Relaxed structures: amorphous As30Sb24Te26Se20

A learned potential made each cell by melting and quenching, and DFT then relaxed it at 0 K.

A cell of the glass, with its volume free (30 As, 24 Sb, 20 Se and 26 Te atoms), relaxed in r2SCAN+rVV10:
100
Lattice="14.7504 0 0 0 14.7504 0 0 0 14.7504" pbc="T T T"
Te 9.126 6.45 0.026
Te 3.43 11.072 0.076
Se 0.171 2.185 0.197
Sb 2.664 8.374 0.381
Sb 0.362 4.643 1.094
Sb 7.115 8.422 1.147
Sb 6.42 0.951 1.302
Se 9.105 2.455 1.274
Sb 0.228 11.925 1.252
As 12.497 4.53 1.703
Se 12.343 12.262 1.661
Sb 10.3 0.11 1.761
Te 3.809 14.712 1.956
As 12.306 6.917 2.276
As 9.882 6.607 2.544
Se 0.165 9.655 2.521
Te 9.325 9.167 2.826
Te 4.326 9.612 2.775
Se 1.783 3.808 3.128
Te 8.342 13.196 3.051
Sb 1.038 1.346 3.482
As 8.389 3.228 3.488
Se 6.423 6.295 3.506
Se 6.204 2.161 3.654
Te 1.852 6.897 4.108
Te 13.081 1.804 4.19
Sb 12.156 12.918 4.185
Sb 2.02 9.706 4.398
Te 0.209 12.918 4.569
Se 12.574 6.669 4.668
Se 9.727 1.701 4.813
As 11.281 4.667 5.03
As 7.072 10.059 5.027
Sb 4.626 5.017 5.051
Te 11.916 10.274 5.125
As 7.333 7.57 5.353
Sb 8.046 14.429 5.606
Te 4.177 13.13 5.693
As 2.08 1.211 5.981
As 13.096 3.428 6.237
Sb 0.579 6.073 6.511
As 5.145 10.824 6.6
Se 6.205 3.605 6.713
As 0.092 14.534 6.66
Te 5.089 7.274 6.806
Se 9.99 5.431 6.91
Se 10.191 13.713 6.961
Te 2.164 3.644 7.176
As 8.272 9.967 7.283
As 7.071 12.1 7.353
Sb 10.697 11.165 7.492
As 1.285 12.509 7.542
As 11.791 1.928 7.688
Sb 9.281 3.033 7.657
Te 1.87 8.276 7.842
Te 12.129 8.166 8.039
As 4.307 14.354 8.077
Se 13.983 11.753 8.55
Sb 5.423 5.009 8.747
Se 2.408 13.596 9.401
Sb 14.443 9.186 9.466
Te 7.618 0.518 9.59
As 14.075 0.829 9.657
As 7.819 5.932 9.705
Sb 6.04 12.938 9.668
As 12.539 2.836 9.854
Te 14.291 5.984 10.102
As 11.711 6.619 10.148
Se 9 3.892 10.207
Te 5.08 2.3 10.329
Te 5.605 9.351 10.263
As 12.123 14.127 10.257
As 10.839 1.439 10.986
Te 9.308 11.761 10.957
Sb 8.132 9.043 11.423
As 0.732 0.863 11.682
Te 3.044 3.934 11.686
Sb 4.48 6.966 11.651
Te 11.948 8.548 11.939
Se 7.144 6.103 12.007
As 0.279 11.729 12.031
Te 2.907 11.478 12.091
Sb 7.111 1.848 12.245
Te 1.745 8.278 12.207
As 0.305 6.057 12.626
As 14.058 2.607 12.73
As 12.344 13.844 12.692
Te 5.739 14.238 13.114
As 14.699 13.854 13.204
As 11.897 1.475 13.267
Sb 10.164 11.71 13.637
As 13.113 7.109 13.767
Sb 11.671 4.879 13.932
Te 7.467 10.422 13.882
Se 14.245 10.493 13.936
Sb 3.168 0.281 13.97
Se 4.818 7.127 14.254
Se 9.143 14.058 14.277
Sb 3.383 3.151 14.377
Se 5.983 3.223 14.582

A cell of the glass, with its volume free (30 As, 24 Sb, 20 Se and 26 Te atoms), relaxed in r2SCAN+rVV10:
100
Lattice="14.6956 0 0 0 14.6956 0 0 0 14.6956" pbc="T T T"
Sb 0.305 3.04 0.294
As 7.055 11.158 0.262
As 8.086 8.878 0.376
Te 10.617 6.325 0.869
Se 12.479 2.439 1.033
Te 4.646 10.426 1.004
Se 13.341 13.174 1.112
Te 8.494 2.797 1.206
Sb 13.495 10.587 1.32
Sb 2.566 14.02 1.377
Se 14.173 5.873 1.646
Sb 3.92 6.897 1.844
Te 1.846 8.765 1.778
Te 10.736 10.163 1.77
Sb 9.936 12.859 1.97
Sb 8.098 5.491 2.061
Te 1.687 1.877 2.488
Se 7.504 11.999 2.523
Se 5.504 1.116 2.946
As 9.217 1.208 3.182
Sb 12.168 5.101 3.215
Sb 0.21 13.221 3.273
As 0.518 7.156 3.389
As 2.424 5.556 3.655
Sb 4.368 13.599 3.69
Te 5.446 4.519 3.795
Se 14.213 10.752 3.878
Te 6.182 8.79 4.127
Sb 12.706 0.359 4.2
As 12.16 7.589 4.257
Se 9.145 5.288 4.493
As 10.906 13.101 4.507
As 7.202 1.443 4.612
As 9.696 7.647 4.587
Te 10.575 2.254 5.122
Se 14.119 4.569 5.257
Se 3.12 10.328 5.309
Te 2.425 0.014 5.456
As 5.54 6.62 5.525
As 3.066 6.848 5.659
Se 7.171 13.983 5.651
Sb 11.574 10.884 5.995
As 5.402 10.43 6.096
Sb 5.321 3.194 6.309
Sb 13.331 6.707 6.555
Sb 9.567 14.031 6.67
As 13.749 14.611 6.651
Te 9.622 7.787 7.196
Te 9.016 11.272 7.236
Sb 1.782 11.464 7.266
Te 3.21 4.869 7.378
Sb 0.531 2.886 7.486
As 7.372 4.585 7.53
As 11.056 5.612 7.515
Se 12.707 12.634 7.582
Sb 3.92 0.194 7.831
Te 5.702 8.493 7.932
Te 12.609 1.781 8.15
Se 8.383 2.469 8.24
Se 3.835 12.367 8.581
As 1.737 9.118 8.674
Te 12.548 9.353 8.909
Se 2.041 1.272 9.25
Te 0.382 4.956 9.409
As 3.982 9.413 9.697
Te 6.074 5.119 9.759
As 11.415 6.267 9.885
Sb 6.04 2.326 10.118
As 9.676 2.834 10.352
As 12.783 4.293 10.471
Te 14.297 13.422 10.571
As 10.572 11.88 10.702
Se 9.441 5.179 10.837
Te 6.247 13.691 10.765
As 10.12 14.354 10.755
Te 1.243 10.428 10.957
Se 3.625 7.437 11.054
As 13.43 9.49 11.293
Te 7.036 10.408 11.303
As 8.315 8.058 11.494
Sb 13.929 1.291 11.6
As 7.918 2.346 12.04
Te 3.832 2.684 11.982
Sb 12.696 11.901 12.326
Sb 3.848 14.42 12.307
As 8.186 14.569 12.331
As 9.091 11.421 12.619
As 2.437 8.762 12.705
Te 13.348 5.298 12.829
Te 11.428 0.607 12.888
As 9.809 9.114 13.241
Sb 6.375 7.752 13.297
As 3.648 10.927 13.291
Se 0.792 0.819 13.637
Se 7.011 5.163 13.776
Sb 11.109 3.905 14.03
Se 1.506 11.662 13.957
Te 2.899 5.39 14.341
Sb 5.018 3.564 14.475
Se 4.943 14.496 14.575

A cell of the glass, with its volume free (30 As, 24 Sb, 20 Se and 26 Te atoms), relaxed in r2SCAN+rVV10:
100
Lattice="14.5286 0 0 0 14.5286 0 0 0 14.5286" pbc="T T T"
Sb 9.77 13.453 0.046
Se 1.915 11.618 0.287
Sb 6.064 1.451 0.389
Se 5.335 6.028 0.537
Sb 10.995 8.109 0.642
Se 13.534 7.137 1.117
As 12.351 1.596 1.232
Sb 1.041 14.096 1.408
Se 11.445 10.529 1.576
Se 8.021 12.297 1.568
Te 9.131 3.732 1.821
Te 2.464 8.233 1.764
As 1.735 5.728 2.093
Sb 14.262 9.373 2.158
Te 4.99 10.64 2.264
Te 14.526 2.383 2.558
Sb 6.369 8.251 2.821
Te 11.489 0.028 3.186
Te 7.536 0.609 3.166
As 12.183 5.024 3.209
Te 3.81 1.81 3.261
As 8.564 5.751 3.39
As 10.716 6.987 3.502
As 3.913 13.734 3.466
Se 3.632 5.263 3.56
Sb 9.961 10.958 3.771
Sb 3.955 7.696 4.409
Se 8.074 9.212 4.6
As 6.141 13.354 4.57
Te 14.075 6.117 4.705
Se 0.229 13.187 4.697
Sb 13.585 1.011 4.909
Sb 6.134 2.443 4.852
As 11.426 3.8 5.267
Se 11.819 9.908 5.281
As 9.133 4.789 5.62
Sb 2.542 13.75 5.811
Te 1.708 3.039 5.933
Se 10.217 13.117 5.949
As 10.32 6.985 5.953
Se 5.748 6.262 6.07
Se 3.186 11.252 6.193
Se 5.963 0.406 6.427
As 12.32 5.649 6.668
Te 0.28 9.319 7.036
Sb 12.4 11.887 6.957
As 5.907 8.438 7.216
Sb 10.032 0.915 7.263
As 3.445 5.821 7.452
Sb 8.822 10.483 7.552
As 14.461 3.699 7.804
As 3.189 2.125 8.053
Te 12.585 0.381 8.318
Te 6.71 3.881 8.339
Te 8.19 7.815 8.42
As 2.201 10.665 8.371
Te 6.286 11.413 8.538
As 1.14 5.655 8.833
Te 1.227 13.158 8.893
Te 4.005 7.918 8.97
As 4.239 4.148 9.112
Te 10.198 4.444 9.136
Sb 13.754 7.692 9.118
Te 11.059 10.721 9.289
Se 8.813 14.383 9.282
As 1.106 2.198 9.423
Sb 12.479 3.202 10.162
Te 4.094 0.621 10.648
Sb 10.989 13.678 10.601
Sb 8.095 3.012 10.746
Se 0.278 9.395 10.744
As 1.475 4.306 10.892
As 6.104 11.076 11.192
Se 3.776 10.7 11.426
Te 14.492 12.91 11.36
As 6.524 6.534 11.454
Te 10.79 7.092 11.453
Sb 8.292 8.565 11.466
As 13.807 4.99 11.822
Sb 6.641 13.715 11.768
Te 11.21 1.708 12.175
Te 5.289 2.661 12.211
Se 9.074 12.205 12.417
Te 2.764 6.762 12.502
Sb 2.871 13.112 12.617
Sb 14.425 1.379 12.666
As 7.546 4.734 12.767
As 11.764 9.202 12.808
As 14.166 8.528 12.996
As 5.187 7.649 13.293
Se 14.15 3.844 13.905
Te 9.934 5.122 13.923
Se 8.526 1.186 13.997
Se 2.224 0.98 14.088
As 5.268 13.538 14.052
As 14.214 10.728 14.293
Sb 3.103 4.745 14.426
Sb 6.466 10.989 14.401
As 13.304 14.263 14.443
Te 8.086 8.581 14.453

A cell of the glass, with its volume free (30 As, 24 Sb, 20 Se and 26 Te atoms), relaxed in r2SCAN+rVV10:
100
Lattice="14.6183 0 0 0 14.6183 0 0 0 14.6183" pbc="T T T"
Se 1.661 3.976 0.139
As 2.428 1.606 0.177
As 12.736 5.53 0.324
As 7.503 10.784 0.744
Sb 13.624 2.985 0.818
Sb 7.949 7.505 0.898
As 8.338 4.822 1.069
Te 10.797 2.056 1.239
Sb 14.156 11.082 1.268
As 6.085 3.827 1.394
As 5.043 13.559 1.71
As 11.479 14.209 1.808
As 5.379 11.118 1.945
Se 2.046 10.773 2.155
Se 3.458 1.681 2.32
Te 4.894 5.86 2.533
Se 1.171 6.89 2.573
As 9.982 7.358 2.678
Sb 2.062 4.368 2.797
Te 9.168 11.247 2.777
Sb 2.627 13.57 2.838
As 13.696 14.55 2.889
Se 14.229 3.485 3.357
Se 8.734 0.891 3.519
As 8.676 5.396 3.471
Se 13.455 12.271 3.588
Sb 13.515 6.459 3.701
As 10.434 13.885 4.064
Se 13.279 9.054 4.212
As 10.694 4.276 4.297
Sb 9.224 9.057 4.611
As 6.794 3.365 4.716
Te 6.438 8.593 4.788
Sb 6.131 11.406 4.836
As 7.203 14.414 5.042
Te 12.435 0.799 5.111
As 5.206 5.232 5.119
Se 5.418 1.404 5.234
Te 3.524 12.535 5.354
Sb 0.682 10.144 5.478
Se 2.664 8.397 5.772
As 10.014 2.549 5.945
Te 3.071 3.979 5.954
As 10.782 5.899 6.205
Se 14.193 6.185 6.262
Sb 14.046 3.574 6.611
As 7.906 3.442 6.942
As 8.44 5.838 6.942
Te 0.071 14.276 7.025
Te 10.777 11.634 7.062
As 12.014 9.324 7.339
Te 8.499 14.504 7.378
As 11.463 3.88 7.484
Sb 2.279 6.354 7.451
Te 6.265 11.338 7.84
As 14.133 10.414 7.967
Sb 5.722 14.155 8.2
Sb 3.683 9.802 8.4
Te 2.472 13.422 8.439
Te 4.917 7.252 8.503
Te 8.519 8.83 8.645
Te 0.584 3.84 9.19
As 10.678 10.232 9.262
Se 4.747 2.547 9.391
Te 0.719 8.529 9.423
Sb 9.082 6.218 9.556
Te 11.865 6.625 9.603
Sb 13.761 0.83 9.751
Te 10.545 2.576 9.896
Te 12.519 12.966 10.711
Sb 9.319 13.503 10.72
As 6.615 2.075 10.813
Te 1.684 14.492 10.917
Te 6.321 13.985 10.967
Sb 2.77 2.592 11.131
Se 3.897 10.488 11.053
Sb 12.569 4.336 11.185
Sb 1.312 10.687 11.207
Se 2.843 6.498 11.528
Sb 5.14 7.74 11.755
Se 8.277 10.16 12.08
Te 9.712 1.162 12.327
Te 6.786 5.27 12.253
Se 13.811 1.678 12.543
As 13.331 8.439 12.501
As 9.578 11.94 12.939
As 14.165 6.133 13.017
Sb 9.462 7.857 12.999
Te 4.777 1.892 13.17
Sb 12.434 14.232 13.324
Te 10.747 4.808 13.375
As 0.774 9.465 13.506
As 4.938 4.449 13.882
Sb 1.988 7.044 13.952
Se 3.925 13.447 14.216
Se 4.87 8.19 14.342
Te 11.611 8.988 14.441
Se 7.993 12.998 14.466
Sb 3.572 10.709 14.566
Se 0.077 13.245 14.572

A cell of the glass, with its volume free (30 As, 24 Sb, 20 Se and 26 Te atoms), relaxed in r2SCAN+rVV10:
100
Lattice="14.5697 0 0 0 14.5697 0 0 0 14.5697" pbc="T T T"
Sb 0.481 14.26 0.029
Se 8.46 13.556 0.517
As 10.309 7.323 0.773
Sb 4.583 8.511 0.793
Sb 8.733 5.156 0.86
Te 12.402 0.33 0.952
As 8.457 9.01 1.148
Te 11.203 11.155 1.053
Sb 7.09 1.075 1.306
Se 1.376 1.83 1.332
Te 4.616 14.276 1.262
As 13.741 8.652 1.409
Se 5.964 10.663 1.414
Te 1.223 5.519 1.549
Te 4.834 3.874 1.578
Se 7.2 7.297 2.233
As 12.097 7.089 2.423
As 10.383 2.463 2.687
Te 1.363 12.519 2.745
Sb 13.047 2.953 2.892
As 9.696 10.208 2.943
Sb 12.122 13.02 3.029
As 0.371 7.309 3.2
Se 9.789 4.733 3.279
Sb 2.813 4.196 3.525
Te 2.553 8.763 3.699
As 9.64 13.842 4.02
Sb 1.976 0.273 4.069
As 11.039 8.492 4.168
Sb 4.282 6.614 4.332
Te 7.099 4.392 4.603
Te 4.497 11.798 4.639
Te 6.197 0.576 4.731
Te 13.075 10.08 4.734
Te 13.711 0.847 4.76
As 10.222 1.48 4.946
Se 12.989 4.515 5.127
Sb 6.983 10.665 5.407
As 7.951 2.174 5.869
Sb 8.557 7.217 5.863
Te 4.777 3.578 6.108
Sb 2.07 11.026 6.077
Sb 10.179 12.546 6.33
As 1.467 5.368 6.581
As 13.527 2.811 6.712
Te 13.852 8.399 6.808
As 3.868 5.944 6.885
Te 6.08 8.455 6.866
Te 2.075 13.894 6.945
As 1.463 2.954 7.043
Sb 5.096 13.85 7.123
Se 7.717 12.344 7.307
Se 9.911 8.965 7.42
Te 9.391 5.098 7.454
Se 10.853 14.518 7.933
Te 2.969 9.659 8.282
Se 13.189 12.171 8.349
As 8.705 0.924 8.77
Sb 0.751 6.461 8.937
Sb 10.866 7.063 8.892
Te 5.376 1.561 8.988
Sb 14.174 9.924 9.24
As 0.922 2.516 9.426
Se 6.747 6.602 9.609
Te 13.632 4.329 9.652
Sb 10.935 11.815 9.73
Se 5.008 12.305 9.817
As 3.084 5.881 10.134
Sb 6.722 10.229 10.187
Te 9.999 2.675 10.272
As 8.687 7.824 10.405
Se 11.879 9.503 10.575
Se 8.317 13.934 10.617
As 2.797 3.479 10.736
Sb 13.812 14.093 10.951
As 2.35 12.117 11.065
As 6.992 4.886 11.335
As 4.62 8.961 11.346
Sb 5.471 14.427 11.313
Se 2.741 14.366 11.846
Se 11.546 13.182 11.91
Te 0.245 7.963 12.021
As 10.953 5.512 12.091
Se 0.134 11.99 12.216
As 8.67 6.35 12.446
Te 8.365 10.849 12.402
Sb 9.495 0.963 12.499
As 2.504 6.582 12.477
As 3.876 10.921 12.695
Se 14.054 1.398 12.76
Te 1.422 4.174 12.883
Se 5.365 5.677 12.976
As 6.048 8.021 13.109
As 11.46 7.697 13.232
Te 6.991 2.3 13.277
Sb 6.367 12.345 13.924
Te 11.041 3.753 14.04
As 13.668 6.939 14.124
Se 2.546 9.834 14.336
Sb 3.513 2.048 14.421

A cell of the glass, with its volume free (30 As, 24 Sb, 20 Se and 26 Te atoms), relaxed in r2SCAN+rVV10:
100
Lattice="14.5398 0 0 0 14.5398 0 0 0 14.5398" pbc="T T T"
Te 14.222 7.079 0.026
Te 7.484 11.043 0.025
Sb 0.404 1.198 0.121
Te 14.461 11.262 0.299
Se 11.003 8.886 0.398
Te 6.054 5.646 0.539
Sb 12.657 4.029 0.65
Te 9.971 4.987 0.81
Te 2.358 3.281 0.925
Se 4.09 13.007 0.947
Sb 8.557 8.596 1.083
Te 12.158 1.382 1.43
Sb 8.397 2.197 1.449
Sb 1.094 9.012 1.715
As 12.453 11.509 1.977
Sb 4.866 10.684 2.147
As 6.275 3.694 2.307
Sb 11.906 7.093 2.336
Se 6.732 0.29 2.353
Sb 1.088 13.799 2.367
Sb 8.211 12.77 2.936
Sb 3.46 2.103 3.241
Te 2.393 6.39 3.2
Se 13.226 13.305 3.369
Se 9.272 9.774 3.534
As 9.688 2.096 3.811
Te 13.027 4.412 3.798
Se 5.661 8.257 3.808
Te 13.65 8.911 3.864
Te 2.586 10.777 3.938
Se 1.181 1.194 4.154
As 9.632 4.511 4.191
As 7.205 5.045 4.186
As 9.984 7.488 4.341
Se 6.139 12.155 4.385
As 3.594 4.432 4.686
Sb 0.208 6.091 5.141
As 7.777 1.294 5.197
Te 9.899 13.499 5.173
Sb 3.462 8.429 5.357
Sb 7.063 9.775 5.48
As 6.513 3.378 5.84
Sb 11.123 11.002 5.938
Se 11.527 7.904 6.15
Se 1.767 4.068 6.169
Te 13.044 0.99 6.359
Sb 0.197 11.775 6.495
Se 10.164 4.269 6.6
Te 7.736 7.005 6.755
Se 3.581 13.036 6.806
Sb 4.869 0.677 7.285
As 9.02 1.406 7.354
Te 0.898 9.149 7.366
Se 4.999 9.84 7.433
As 0.816 0.885 7.63
As 8.082 3.729 7.728
Se 4.458 5.741 7.727
Se 9.303 10.617 7.784
Se 12.588 11.818 7.935
Te 13.577 4.928 8.338
Sb 9.841 8.111 8.296
As 1.657 13.159 8.293
As 2.271 6.334 8.543
Sb 12.166 2.414 8.631
Te 7.32 14.211 8.552
Sb 5.807 7.708 8.83
As 1.302 4.136 9.426
Se 3.816 1.152 9.621
Sb 2.468 10.287 9.594
Te 14.299 1.187 10.039
As 5.427 2.908 10.013
Te 3.257 7.692 10.684
As 10.499 14.261 10.677
Sb 7.594 1.479 10.822
Te 12.188 8.205 10.79
Se 9.797 4.891 10.906
Te 8.233 9.439 10.924
As 12.444 12.748 11.069
As 7.575 5.78 11.33
Se 0.593 10.674 11.329
Te 4.963 11.617 11.409
Sb 0.257 7.972 11.884
Te 0.823 4.789 11.988
Te 12.769 3.731 12.142
As 9.063 12.687 12.069
As 4.619 3.719 12.198
As 10.962 6.496 12.411
Te 2.394 0.204 12.538
As 11.037 11.192 12.53
Se 6.556 0.155 12.705
As 8.642 7.551 12.691
As 6.054 9.634 12.704
As 10.946 1.078 12.801
As 6.904 4.136 13.109
As 12.944 14.163 13.106
Sb 2.904 11.863 13.48
Sb 4.506 1.568 13.865
As 9.423 14.091 14.152
As 11.481 12.711 14.45
Te 3.669 9.02 14.472
